Relaxed structures from a DFT study of B at the coincidence interface of Mo(001) with TiN(001)

They can include metastable forms and reference structures, such as a clean host or a free molecule. Learned potentials proposed many of the starting structures, and made any amorphous part.

A periodic cell (1 B and 128 Mo atoms), relaxed in r2SCAN:
129
Lattice="12.6031 0 0 0 12.6031 0 0 0 12.6031" pbc="T T T"
B 1.575 -0.001 0.001
Mo 3.556 0 0
Mo 6.376 0 0
Mo 9.377 0 0.003
Mo 12.197 0.001 0.004
Mo 3.17 3.152 0.001
Mo 6.314 3.164 0.001
Mo 9.44 3.163 0.002
Mo 12.583 3.153 0.002
Mo 0.003 6.302 0.002
Mo 3.148 6.301 0.001
Mo 6.3 6.301 0.002
Mo 9.454 6.302 0.001
Mo 6.314 9.44 0.001
Mo 9.44 9.44 0.002
Mo 3.171 9.451 0.001
Mo 12.584 9.451 0.002
Mo 1.575 1.561 1.561
Mo 4.776 1.617 1.618
Mo 7.877 1.588 1.59
Mo 10.978 1.617 1.619
Mo 1.576 4.718 1.573
Mo 4.725 4.735 1.578
Mo 7.877 4.734 1.581
Mo 11.029 4.735 1.579
Mo 1.576 7.886 1.574
Mo 4.725 7.869 1.578
Mo 7.877 7.87 1.581
Mo 11.03 7.87 1.58
Mo 1.575 11.043 1.56
Mo 4.775 10.986 1.617
Mo 7.877 11.015 1.59
Mo 10.978 10.988 1.619
Mo 3.17 0 3.152
Mo 6.314 0 3.164
Mo 9.44 0 3.166
Mo 12.584 0 3.154
Mo 3.152 3.157 3.157
Mo 6.305 3.165 3.165
Mo 9.448 3.165 3.167
Mo 12.6 3.158 3.158
Mo 0.003 6.302 3.153
Mo 3.149 6.302 3.151
Mo 6.299 6.302 3.154
Mo 9.455 6.302 3.154
Mo -0.001 9.446 3.159
Mo 3.153 9.446 3.158
Mo 6.305 9.44 3.166
Mo 9.449 9.439 3.166
Mo 1.576 1.573 4.719
Mo 4.725 1.577 4.736
Mo 7.877 1.58 4.735
Mo 11.029 1.577 4.737
Mo 1.575 4.725 4.725
Mo 4.724 4.728 4.729
Mo 7.877 4.729 4.729
Mo 11.03 4.728 4.73
Mo 1.575 7.879 4.725
Mo 4.725 7.876 4.729
Mo 7.877 7.875 4.729
Mo 11.03 7.876 4.729
Mo 1.576 11.03 4.718
Mo 4.725 11.026 4.736
Mo 7.877 11.024 4.735
Mo 11.03 11.027 4.737
Mo 0.003 0 6.304
Mo 3.147 0 6.302
Mo 6.3 0 6.303
Mo 9.454 0 6.303
Mo 0.002 3.151 6.303
Mo 3.148 3.151 6.303
Mo 6.299 3.153 6.303
Mo 9.454 3.153 6.303
Mo 0.005 6.302 6.304
Mo 3.146 6.301 6.302
Mo 6.296 6.301 6.303
Mo 9.457 6.302 6.303
Mo 9.454 9.45 6.303
Mo 0.003 9.453 6.303
Mo 3.149 9.453 6.302
Mo 6.3 9.45 6.303
Mo 1.575 1.573 7.887
Mo 4.724 1.576 7.869
Mo 7.877 1.579 7.871
Mo 11.029 1.577 7.87
Mo 1.576 4.724 7.881
Mo 4.724 4.728 7.877
Mo 7.877 4.728 7.877
Mo 11.029 4.727 7.877
Mo 1.575 7.878 7.881
Mo 4.724 7.875 7.876
Mo 7.877 7.874 7.877
Mo 11.029 7.876 7.877
Mo 1.575 11.03 7.887
Mo 4.725 11.026 7.869
Mo 7.877 11.023 7.871
Mo 11.029 11.026 7.87
Mo 6.314 0 9.44
Mo 9.44 0 9.442
Mo 3.152 3.157 9.447
Mo 6.305 3.164 9.44
Mo 9.448 3.164 9.441
Mo 12.601 3.157 9.448
Mo 3.153 9.445 9.448
Mo 6.305 9.438 9.439
Mo 9.449 9.439 9.441
Mo 12.602 9.447 9.449
Mo 3.17 0 9.452
Mo 12.584 0 9.454
Mo 0.002 6.302 9.455
Mo 3.148 6.301 9.453
Mo 6.299 6.301 9.452
Mo 9.455 6.301 9.452
Mo 1.576 1.56 11.046
Mo 4.776 1.615 10.987
Mo 7.877 1.588 11.016
Mo 10.979 1.617 10.988
Mo 1.575 4.717 11.032
Mo 4.724 4.734 11.026
Mo 7.877 4.733 11.024
Mo 11.028 4.734 11.028
Mo 1.575 7.885 11.033
Mo 4.725 7.868 11.026
Mo 7.877 7.869 11.025
Mo 11.028 7.868 11.028
Mo 1.576 11.042 11.045
Mo 4.776 10.986 10.987
Mo 7.877 11.015 11.016
Mo 10.977 10.987 10.988

A periodic cell (1 B and 127 Mo atoms), relaxed in r2SCAN:
128
Lattice="12.6031 0 0 0 12.6031 0 0 0 12.6031" pbc="T T T"
Mo 6.303 0.001 0
Mo 3.147 3.148 0.002
Mo 9.457 3.147 0.003
Mo 6.302 3.15 0
Mo 0.001 6.303 0
Mo 3.15 6.303 -0.001
Mo 6.303 6.303 0.003
Mo 9.454 6.302 0
Mo 3.148 9.459 0.002
Mo 6.303 9.456 -0.001
Mo 9.458 9.458 0.002
B 12.596 0.004 0.496
Mo 1.558 1.56 1.568
Mo 4.722 1.576 1.575
Mo 7.882 1.576 1.576
Mo 11.044 1.562 1.569
Mo 1.575 4.723 1.574
Mo 4.724 4.725 1.576
Mo 7.881 4.725 1.575
Mo 11.031 4.723 1.575
Mo 1.574 7.884 1.575
Mo 4.724 7.882 1.576
Mo 7.881 7.882 1.575
Mo 11.03 7.883 1.576
Mo 1.559 11.047 1.565
Mo 4.723 11.032 1.574
Mo 7.882 11.031 1.575
Mo 11.043 11.045 1.571
Mo 0.001 0.002 3.115
Mo 3.15 0.002 3.149
Mo 6.302 0.002 3.15
Mo 9.454 0.002 3.15
Mo 6.302 3.15 3.148
Mo 0.002 3.151 3.149
Mo 3.149 6.304 3.147
Mo 9.457 6.303 3.148
Mo 0.002 9.456 3.149
Mo 6.302 9.457 3.147
Mo 3.15 3.151 3.15
Mo 9.455 3.151 3.153
Mo 0.002 6.303 3.15
Mo 6.303 6.303 3.158
Mo 3.15 9.457 3.15
Mo 9.456 9.457 3.151
Mo 1.576 1.578 4.724
Mo 4.725 1.577 4.725
Mo 7.88 1.577 4.726
Mo 11.028 1.578 4.725
Mo 1.576 4.726 4.725
Mo 4.727 4.729 4.728
Mo 7.877 4.728 4.728
Mo 11.029 4.727 4.726
Mo 1.577 7.881 4.725
Mo 4.728 7.878 4.728
Mo 7.879 7.879 4.728
Mo 11.03 7.88 4.725
Mo 1.576 11.029 4.724
Mo 4.726 11.029 4.725
Mo 7.88 11.03 4.725
Mo 11.029 11.029 4.726
Mo 0.002 0.002 6.299
Mo 3.149 0.001 6.3
Mo 6.303 0.002 6.304
Mo 9.456 0.002 6.299
Mo 0.002 3.151 6.3
Mo 3.15 3.15 6.306
Mo 6.303 3.157 6.303
Mo 9.456 3.15 6.307
Mo 0.002 6.303 6.303
Mo 3.156 6.303 6.302
Mo 6.303 6.303 6.306
Mo 9.45 6.303 6.303
Mo 6.304 9.45 6.302
Mo 0.002 9.455 6.299
Mo 3.15 9.456 6.306
Mo 9.456 9.456 6.306
Mo 1.575 1.574 7.878
Mo 4.723 1.575 7.883
Mo 7.883 1.576 7.883
Mo 11.032 1.575 7.878
Mo 1.575 4.724 7.883
Mo 4.728 4.728 7.88
Mo 7.879 4.727 7.879
Mo 11.03 4.723 7.883
Mo 1.576 7.882 7.883
Mo 4.729 7.878 7.879
Mo 7.879 7.878 7.88
Mo 11.031 7.882 7.883
Mo 1.575 11.031 7.878
Mo 4.723 11.031 7.883
Mo 7.883 11.03 7.883
Mo 11.032 11.031 7.879
Mo 0.003 0.001 9.485
Mo 3.148 0.001 9.456
Mo 6.304 0.001 9.457
Mo 9.46 0.001 9.455
Mo 0.002 3.146 9.456
Mo 3.143 3.143 9.464
Mo 9.463 3.143 9.465
Mo 6.303 3.15 9.456
Mo 0.001 6.303 9.456
Mo 3.15 6.303 9.455
Mo 6.303 6.303 9.453
Mo 9.456 6.302 9.456
Mo 0.001 9.459 9.456
Mo 3.143 9.462 9.464
Mo 6.303 9.455 9.455
Mo 9.463 9.463 9.465
Mo 1.566 1.566 11.037
Mo 4.726 1.574 11.033
Mo 7.881 1.573 11.034
Mo 11.041 1.563 11.041
Mo 1.575 4.725 11.033
Mo 4.724 4.724 11.031
Mo 7.882 4.725 11.03
Mo 11.033 4.725 11.034
Mo 1.573 7.88 11.033
Mo 4.725 7.882 11.03
Mo 7.882 7.881 11.03
Mo 11.032 7.881 11.033
Mo 1.565 11.039 11.038
Mo 4.726 11.032 11.032
Mo 7.882 11.031 11.033
Mo 11.043 11.041 11.041
Mo 3.106 0.002 12.596
Mo 9.501 0.001 12.595
Mo 0.001 3.105 12.595
Mo 0.001 9.501 12.595

A periodic cell (1 B, 74 Mo, 36 N and 36 Ti atoms), relaxed in r2SCAN with the first 26 atoms held:
147
Lattice="6.3013 6.3013 0 -6.3013 6.3013 0 -0.3913 -0.3913 23.6406" pbc="T T T"
Ti 0.128 2.231 19.224
N -2.032 6.373 19.151
Ti 2.118 4.221 19.257
N -4.114 4.291 19.339
Ti 0.077 6.375 19.267
Ti -2.03 8.482 19.267
Ti 2.101 8.51 19.252
Ti 0.106 10.506 19.252
Ti -2.035 4.213 19.351
N 0.045 4.298 19.352
N 4.235 4.281 19.358
N 2.178 6.338 19.358
Ti -4.191 6.37 19.351
Ti 4.269 6.372 19.354
N 0.043 8.448 19.354
N -4.107 8.45 19.352
N 0.029 0.049 19.465
N -2.054 2.132 19.465
Mo -3.588 4.816 21.495
Mo -0.289 4.812 21.5
Mo 2.977 5.08 21.509
Mo -3.592 8.115 21.5
Mo -0.277 8.128 21.508
Mo -0.518 1.585 21.584
Mo 3.044 7.966 21.555
Mo -0.438 11.449 21.555
Mo 0.084 2.172 0.982
Mo -3.071 5.319 0.97
Mo 0.072 5.321 0.965
Mo 3.21 5.297 0.972
Mo -3.066 8.459 0.965
Mo 0.066 8.453 0.967
Mo 3.207 8.47 0.989
Mo 0.082 11.597 0.986
Mo -1.497 3.745 2.516
Mo 1.657 3.737 2.506
Mo -4.638 6.884 2.514
Mo -1.493 6.888 2.496
Mo 1.648 6.885 2.517
Mo -1.495 10.029 2.513
Mo 1.654 10.036 2.526
Mo 4.804 6.884 2.562
Mo 0.087 2.162 4.101
Mo -3.062 5.311 4.119
Mo 0.087 5.32 4.114
Mo 3.236 5.309 4.119
Mo -3.056 8.462 4.111
Mo 0.089 8.46 4.128
Mo 3.229 8.463 4.129
Mo 0.088 11.603 4.122
Mo -1.491 3.742 5.65
Mo 1.68 3.744 5.648
Mo -4.623 6.879 5.649
Mo -1.478 6.883 5.668
Mo 1.674 6.883 5.687
Mo 4.807 6.877 5.665
Mo -1.478 10.04 5.671
Mo 1.672 10.039 5.691
Mo 0.084 2.162 7.162
Mo -3 8.461 7.241
Mo -3.047 5.314 7.264
Mo 0.102 5.338 7.264
Mo 3.252 5.307 7.26
Mo 0.106 8.46 7.26
Mo 3.22 8.461 7.279
Mo 0.103 11.587 7.263
Mo -1.35 3.646 8.731
Mo 1.556 3.577 8.722
Mo -4.749 7.045 8.722
Mo 4.953 6.979 8.735
Mo -1.537 6.807 8.823
Mo -1.537 10.121 8.816
Mo 1.773 6.753 8.856
Mo 1.775 10.169 8.855
Mo 0.258 8.461 10.049
B 1.887 2.16 10.514
Mo 2.934 8.459 10.507
Mo -0.222 2.159 10.687
Mo 0.059 5.721 10.66
Mo -2.298 8.471 10.735
Mo 0.047 11.188 10.671
Mo -2.184 4.427 11.002
Mo 2.284 4.384 11.006
Mo -4.021 6.24 11.005
Mo 4.129 6.193 11.01
Ti 0.065 8.465 12.698
N 0 2.158 12.938
Ti 2.071 2.163 12.873
N 0.052 6.34 12.863
N -2.042 8.464 12.889
N 2.166 8.459 12.881
N 0.049 10.585 12.882
Ti 0.03 0.103 12.996
Ti -2.055 2.16 12.999
Ti -4.211 4.193 13.001
Ti 0.031 4.217 12.998
N -2.068 4.27 13.029
N 2.146 4.252 13.03
N -4.157 6.372 13.022
Ti -1.989 6.411 13.007
Ti 2.092 6.428 13.001
N 4.235 6.354 13.042
Ti -1.993 10.517 13.021
Ti -4.159 6.375 15.046
Ti -2.038 8.465 15.041
N 0.051 8.463 15.022
N 0.045 0.053 15.095
N -2.063 2.161 15.1
Ti 0.05 2.163 15.127
N 2.148 2.159 15.066
Ti 2.143 4.246 15.066
N -4.153 4.268 15.078
Ti -2.06 4.261 15.06
N 0.044 4.27 15.08
N 4.251 4.262 15.08
N -2.053 6.363 15.05
Ti 0.055 6.378 15.054
N 2.15 6.359 15.078
Ti 4.244 6.361 15.08
Ti 2.129 8.465 15.1
Ti 0.053 10.546 15.078
Ti 0.037 0.057 17.241
N 0.051 2.161 17.194
Ti -4.13 4.283 17.191
N -2.05 4.25 17.213
Ti 0.035 4.282 17.195
N 2.153 4.26 17.184
Ti 4.251 4.288 17.207
N -4.161 6.363 17.208
Ti -2.061 6.356 17.191
N 0.059 6.365 17.185
Ti 2.18 6.36 17.207
N 4.258 6.366 17.233
Ti -4.131 8.443 17.215
Ti 0.04 8.45 17.198
N -2.047 8.47 17.18
N 2.154 8.463 17.194
N 0.052 10.563 17.188
Ti -2.051 2.143 17.251
Mo -1.905 6.494 22.939
Mo 1.25 3.347 22.984
Mo -1.901 3.368 23.021
Mo -5.031 6.496 23.021
Mo 1.229 6.498 22.984
Mo -1.898 9.628 22.982
Mo 1.24 9.636 22.995
Mo 4.391 6.488 23.17

A periodic cell (1 B, 74 Mo, 36 N and 36 Ti atoms), relaxed in r2SCAN with the first 26 atoms held:
147
Lattice="6.3013 6.3013 0 -6.3013 6.3013 0 -0.3913 -0.3913 23.6406" pbc="T T T"
Ti 0.128 2.231 19.224
N -2.032 6.373 19.151
Ti 2.118 4.221 19.257
N -4.114 4.291 19.339
Ti 0.077 6.375 19.267
Ti -2.03 8.482 19.267
Ti 2.101 8.51 19.252
Ti 0.106 10.506 19.252
Ti -2.035 4.213 19.351
N 0.045 4.298 19.352
N 4.235 4.281 19.358
N 2.178 6.338 19.358
Ti -4.191 6.37 19.351
Ti 4.269 6.372 19.354
N 0.043 8.448 19.354
N -4.107 8.45 19.352
N 0.029 0.049 19.465
N -2.054 2.132 19.465
Mo -3.588 4.816 21.495
Mo -0.289 4.812 21.5
Mo 2.977 5.08 21.509
Mo -3.592 8.115 21.5
Mo -0.277 8.128 21.508
Mo -0.518 1.585 21.584
Mo 3.044 7.966 21.555
Mo -0.438 11.449 21.555
Mo 0.068 2.155 0.984
Mo -3.088 5.301 0.971
Mo 0.054 5.305 0.967
Mo 3.194 5.28 0.971
Mo -3.082 8.441 0.966
Mo 0.048 8.435 0.966
Mo 3.19 8.451 0.988
Mo 0.064 11.578 0.985
Mo -1.521 3.719 2.516
Mo 1.633 3.712 2.507
Mo -4.662 6.859 2.514
Mo -1.518 6.861 2.499
Mo 1.624 6.859 2.516
Mo -1.52 10.003 2.513
Mo 1.629 10.009 2.522
Mo 4.779 6.858 2.561
Mo 0.057 2.131 4.101
Mo -3.095 5.278 4.12
Mo 0.056 5.287 4.119
Mo 3.205 5.275 4.119
Mo -3.087 8.428 4.114
Mo 0.054 8.424 4.127
Mo 3.197 8.429 4.123
Mo 0.057 11.571 4.119
Mo -1.526 3.706 5.65
Mo 1.639 3.707 5.647
Mo -4.665 6.836 5.649
Mo -1.523 6.844 5.685
Mo 1.635 6.843 5.686
Mo 4.772 6.834 5.665
Mo -1.522 9.995 5.671
Mo 1.633 9.993 5.674
Mo 0.057 2.133 7.163
Mo 0.057 11.518 7.242
Mo -3.096 5.266 7.264
Mo 0.057 5.298 7.28
Mo 3.209 5.263 7.258
Mo -3.067 8.414 7.263
Mo 0.054 8.406 7.259
Mo 3.181 8.414 7.263
Mo -1.424 3.57 8.731
Mo 1.543 3.567 8.732
Mo -4.826 6.966 8.722
Mo 4.941 6.963 8.726
Mo -1.6 10.055 8.818
Mo 1.716 10.054 8.817
Mo -1.649 6.747 8.861
Mo 1.765 6.741 8.855
Mo 0.068 8.265 10.049
B 0.057 0.327 10.514
Mo 0.059 5.588 10.512
Mo 0.058 2.436 10.685
Mo -2.678 8.473 10.663
Mo 2.805 8.462 10.653
Mo 0.056 10.81 10.737
Mo -2.214 4.392 11.002
Mo 2.324 4.396 11.004
Mo -4.026 6.233 11.004
Mo 4.14 6.229 11.01
Ti 0.059 8.456 12.703
Ti 0.056 0.144 12.868
N 0.054 2.211 12.937
N 0.058 6.352 12.859
N -2.065 8.468 12.863
N 2.182 8.465 12.878
N 0.056 10.564 12.903
Ti -2.003 2.186 12.995
Ti 2.114 2.19 12.998
Ti -4.193 4.205 13.019
N -2.052 4.284 13.029
Ti 0.059 4.268 13.002
N 2.167 4.285 13.038
N -4.155 6.373 13.021
Ti -1.975 6.428 12.99
Ti 2.093 6.428 12.999
N 4.27 6.373 13.033
Ti -1.995 10.512 13.019
Ti -4.162 6.373 15.046
N -2.049 6.371 15.048
N 0.06 8.47 15.021
N 0.057 0.069 15.081
N -2.051 2.171 15.093
Ti 0.059 2.167 15.125
N 2.167 2.17 15.079
N -4.143 4.27 15.079
Ti -2.046 4.274 15.059
N 0.056 4.28 15.087
Ti 2.159 4.276 15.078
N 4.261 4.271 15.079
Ti 0.061 6.388 15.074
N 2.166 6.373 15.078
Ti 4.274 6.375 15.066
Ti -2.025 8.47 15.052
Ti 2.14 8.467 15.079
Ti 0.059 10.56 15.065
Ti -2.046 2.146 17.242
N 0.057 2.165 17.193
Ti -4.127 4.288 17.189
N -2.045 4.254 17.213
Ti 0.037 4.287 17.204
N 2.16 4.267 17.191
Ti 4.262 4.299 17.208
N -4.157 6.366 17.206
Ti -2.052 6.358 17.19
N 0.065 6.37 17.191
Ti 2.188 6.368 17.208
N 4.265 6.372 17.226
Ti -4.123 8.446 17.194
N -2.04 8.476 17.184
Ti 0.044 8.454 17.197
N 2.159 8.469 17.187
N 0.058 10.57 17.183
Ti 0.04 0.065 17.265
Mo -1.913 6.484 22.941
Mo 1.239 3.334 22.984
Mo -1.911 3.361 23.022
Mo -5.038 6.487 23.021
Mo 1.222 6.487 22.983
Mo -1.907 9.619 22.982
Mo 1.231 9.626 22.994
Mo 4.383 6.479 23.17

A periodic cell (1 B, 73 Mo, 36 N and 36 Ti atoms), relaxed in r2SCAN with the first 26 atoms held:
146
Lattice="6.3013 6.3013 0 -6.3013 6.3013 0 -0.3913 -0.3913 23.6406" pbc="T T T"
Ti 0.128 2.231 19.224
N -2.032 6.373 19.151
Ti 2.118 4.221 19.257
N -4.114 4.291 19.339
Ti 0.077 6.375 19.267
Ti -2.03 8.482 19.267
Ti 2.101 8.51 19.252
Ti 0.106 10.506 19.252
Ti -2.035 4.213 19.351
N 0.045 4.298 19.352
N 4.235 4.281 19.358
N 2.178 6.338 19.358
Ti -4.191 6.37 19.351
Ti 4.269 6.372 19.354
N 0.043 8.448 19.354
N -4.107 8.45 19.352
N 0.029 0.049 19.465
N -2.054 2.132 19.465
Mo -3.588 4.816 21.495
Mo -0.289 4.812 21.5
Mo 2.977 5.08 21.509
Mo -3.592 8.115 21.5
Mo -0.277 8.128 21.508
Mo -0.518 1.585 21.584
Mo 3.044 7.966 21.555
Mo -0.438 11.449 21.555
Mo 0.068 2.17 0.999
Mo -3.088 5.318 0.989
Mo 0.054 5.321 0.981
Mo 3.194 5.297 0.991
Mo -3.082 8.459 0.982
Mo 0.048 8.452 0.986
Mo 3.191 8.469 1.003
Mo 0.064 11.596 1.003
Mo -1.52 3.744 2.542
Mo 1.634 3.736 2.533
Mo -4.662 6.885 2.541
Mo -1.517 6.887 2.517
Mo 1.626 6.883 2.534
Mo -1.52 10.03 2.534
Mo 1.631 10.035 2.542
Mo 4.781 6.884 2.588
Mo 0.057 2.162 4.13
Mo 0.056 5.321 4.146
Mo -3.086 8.46 4.147
Mo -3.094 5.31 4.158
Mo 3.205 5.307 4.158
Mo 0.055 8.46 4.173
Mo 3.197 8.461 4.155
Mo 0.057 11.601 4.154
Mo -1.529 3.745 5.69
Mo 1.642 3.746 5.688
Mo -4.661 6.876 5.689
Mo -1.521 6.884 5.709
Mo 1.636 6.883 5.711
Mo 4.77 6.874 5.705
Mo -1.521 10.04 5.712
Mo 1.634 10.038 5.714
Mo 0.057 2.16 7.202
Mo -3.093 5.311 7.338
Mo 3.206 5.308 7.336
Mo 0.056 5.351 7.295
Mo -3.052 8.461 7.295
Mo 0.055 8.459 7.338
Mo 3.168 8.461 7.293
Mo 0.056 11.571 7.294
Mo -1.395 3.614 8.755
Mo 1.513 3.615 8.755
Mo -4.79 7.005 8.753
Mo 4.905 7.006 8.76
Mo -1.54 6.862 8.897
Mo 1.658 6.86 8.89
Mo -1.543 10.062 8.896
Mo 1.658 10.06 8.889
B 0.062 8.462 9.941
Mo 0.06 2.156 10.548
Mo 0.065 5.861 10.7
Mo -2.553 8.464 10.697
Mo 2.643 8.46 10.707
Mo 0.06 11.06 10.703
Mo -2.187 4.393 10.975
Mo 2.298 4.402 10.977
Mo -4.01 6.22 10.976
Mo 4.118 6.227 10.982
Ti 0.06 8.465 12.429
N 0.057 6.378 12.811
N -2.028 8.463 12.807
N 2.14 8.461 12.827
N 0.055 10.547 12.823
N 0.054 2.158 12.867
Ti 0.055 0.112 12.956
Ti -1.993 2.16 12.957
Ti 2.104 2.163 12.96
Ti -4.191 4.214 13.008
Ti 0.058 4.207 12.957
N -2.043 4.261 13.009
N 2.157 4.262 13.017
N -4.146 6.362 13.009
Ti -1.997 6.407 12.992
Ti 2.113 6.407 13.007
N 4.259 6.363 13.022
Ti -1.998 10.52 13.005
Ti -2.04 4.256 15.039
Ti -4.149 6.364 15.04
N -2.046 6.36 15.037
Ti 0.058 6.395 15.036
Ti -2.011 8.464 15.034
N 0.058 8.464 15.027
N -2.055 2.161 15.073
Ti 0.057 2.161 15.11
N -4.142 4.264 15.066
N 0.055 4.274 15.061
Ti 2.153 4.257 15.058
N 4.258 4.265 15.066
N -6.245 6.351 15.074
N 2.16 6.363 15.067
Ti 4.263 6.367 15.06
N -4.132 8.461 15.061
Ti 2.127 8.463 15.061
Ti 0.057 10.532 15.06
Ti 0.04 0.058 17.238
Ti -2.046 2.144 17.238
N 0.056 2.16 17.186
N -2.044 4.249 17.201
Ti -4.126 4.28 17.173
Ti 0.038 4.281 17.19
N 2.157 4.261 17.18
Ti 4.258 4.288 17.191
N -4.156 6.362 17.201
Ti -2.05 6.355 17.18
N 0.064 6.365 17.174
Ti 2.183 6.362 17.191
N 4.262 6.367 17.221
Ti -4.125 8.443 17.191
N -2.04 8.47 17.173
Ti 0.045 8.451 17.202
N 2.159 8.464 17.177
N 0.058 10.563 17.177
Mo 1.241 3.345 22.996
Mo -1.909 3.368 23.033
Mo -5.039 6.496 23.032
Mo -1.912 6.494 22.95
Mo 1.222 6.499 22.991
Mo -1.906 9.628 22.992
Mo 1.233 9.637 23.001
Mo 4.383 6.487 23.181

A periodic cell (1 B, 74 Mo, 36 N and 36 Ti atoms), relaxed in r2SCAN with the first 26 atoms held:
147
Lattice="6.3013 6.3013 0 -6.3013 6.3013 0 -0.3913 -0.3913 23.6406" pbc="T T T"
Ti 0.128 2.231 19.224
N -2.032 6.373 19.151
Ti 2.118 4.221 19.257
N -4.114 4.291 19.339
Ti 0.077 6.375 19.267
Ti -2.03 8.482 19.267
Ti 2.101 8.51 19.252
Ti 0.106 10.506 19.252
Ti -2.035 4.213 19.351
N 0.045 4.298 19.352
N 4.235 4.281 19.358
N 2.178 6.338 19.358
Ti -4.191 6.37 19.351
Ti 4.269 6.372 19.354
N 0.043 8.448 19.354
N -4.107 8.45 19.352
N 0.029 0.049 19.465
N -2.054 2.132 19.465
Mo -3.588 4.816 21.495
Mo -0.289 4.812 21.5
Mo 2.977 5.08 21.509
Mo -3.592 8.115 21.5
Mo -0.277 8.128 21.508
Mo -0.518 1.585 21.584
Mo 3.044 7.966 21.555
Mo -0.438 11.449 21.555
Mo 0.109 2.189 0.973
Mo -3.047 5.336 0.962
Mo 0.094 5.34 0.957
Mo 3.233 5.312 0.964
Mo -3.04 8.475 0.96
Mo 0.088 8.47 0.964
Mo 3.229 8.489 0.976
Mo 0.105 11.611 0.977
Mo -1.463 3.771 2.502
Mo 1.69 3.762 2.496
Mo -4.603 6.908 2.504
Mo -1.46 6.912 2.49
Mo 1.68 6.911 2.502
Mo 4.838 6.908 2.547
Mo -1.463 10.053 2.505
Mo 1.687 10.06 2.518
Mo 0.138 2.194 4.083
Mo -3.016 5.346 4.107
Mo 3.281 5.34 4.098
Mo 0.13 5.357 4.099
Mo -3.009 8.492 4.106
Mo 0.13 8.497 4.124
Mo 3.277 8.496 4.093
Mo 0.134 11.633 4.106
Mo -1.419 3.791 5.626
Mo 1.726 3.789 5.631
Mo -4.568 6.913 5.633
Mo 4.878 6.916 5.629
Mo -1.426 6.932 5.675
Mo 1.724 6.93 5.657
Mo -1.432 10.075 5.673
Mo 1.729 10.084 5.682
Mo 0.194 2.208 7.134
Mo -2.977 5.367 7.247
Mo 0.171 5.424 7.244
Mo 3.297 5.366 7.208
Mo 3.327 8.512 7.176
Mo 0.175 11.61 7.233
Mo -2.954 8.501 7.255
Mo 0.182 8.516 7.279
Mo -1.25 3.739 8.685
Mo 1.619 3.689 8.709
Mo -4.64 7.029 8.697
Mo 5.02 6.995 8.654
Mo 1.898 6.932 8.843
Mo -1.624 10.212 8.824
Mo -1.478 6.859 8.874
Mo 1.962 10.119 8.885
B 3.638 8.512 9.548
Mo -0.034 8.746 10.055
Mo 0.052 11.473 10.328
Mo 0.161 2.23 10.529
Mo 0.159 5.772 10.649
Mo -2.736 8.445 10.629
Mo -2.299 4.19 10.967
Mo 2.297 4.434 10.995
Mo -3.965 6.166 10.978
Mo 3.981 6.445 10.96
Mo 2.133 8.38 11.118
N -2.118 8.444 12.839
Ti 0.023 0.071 12.915
N 0.024 2.14 12.883
Ti 0.02 4.2 12.942
N 0.014 6.308 12.87
Ti -0.049 8.426 12.922
N 0.013 10.57 12.942
Ti 2.087 2.149 12.971
Ti -2.041 2.151 13.012
Ti -4.27 4.216 13.038
N -2.079 4.23 13.02
N 2.132 4.246 13.034
N -4.178 6.336 13.006
Ti -2.022 6.355 12.972
N 4.229 6.361 13.014
Ti -1.989 10.534 12.954
Ti 2.067 6.353 13.063
N 2.09 8.435 13.13
Ti -2.066 4.242 15.044
N -2.078 6.346 15.039
Ti -4.181 6.352 15.049
Ti -2.074 8.455 15.043
N 0.03 0.05 15.078
N -2.07 2.147 15.104
Ti 0.038 2.149 15.122
N 2.138 2.144 15.07
N 0.031 4.247 15.069
Ti 2.138 4.237 15.079
N -4.172 4.254 15.103
N 4.231 4.252 15.065
Ti 0.026 6.342 15.064
N 2.135 6.345 15.117
Ti 4.247 6.352 15.061
N 0.014 8.448 15.054
Ti 2.109 8.448 15.118
Ti 0.017 10.553 15.113
N 0.046 2.154 17.19
N -2.057 4.243 17.212
Ti -4.136 4.285 17.211
Ti 0.023 4.273 17.207
N 2.146 4.252 17.189
Ti 4.244 4.287 17.218
Ti -2.066 6.343 17.194
Ti 2.176 6.348 17.227
N -4.169 6.356 17.21
N 0.05 6.354 17.19
N 4.252 6.36 17.228
Ti -4.135 8.435 17.196
Ti 0.023 8.442 17.192
N -2.059 8.464 17.18
N 2.145 8.456 17.211
N 0.044 10.561 17.202
Ti 0.026 0.057 17.26
Ti -2.053 2.137 17.255
Mo -1.891 6.501 22.936
Mo -1.889 3.376 23.015
Mo 1.266 3.357 22.98
Mo -5.019 6.503 23.014
Mo 1.239 6.507 22.979
Mo -1.885 9.634 22.978
Mo 1.251 9.642 22.993
Mo 4.402 6.495 23.165
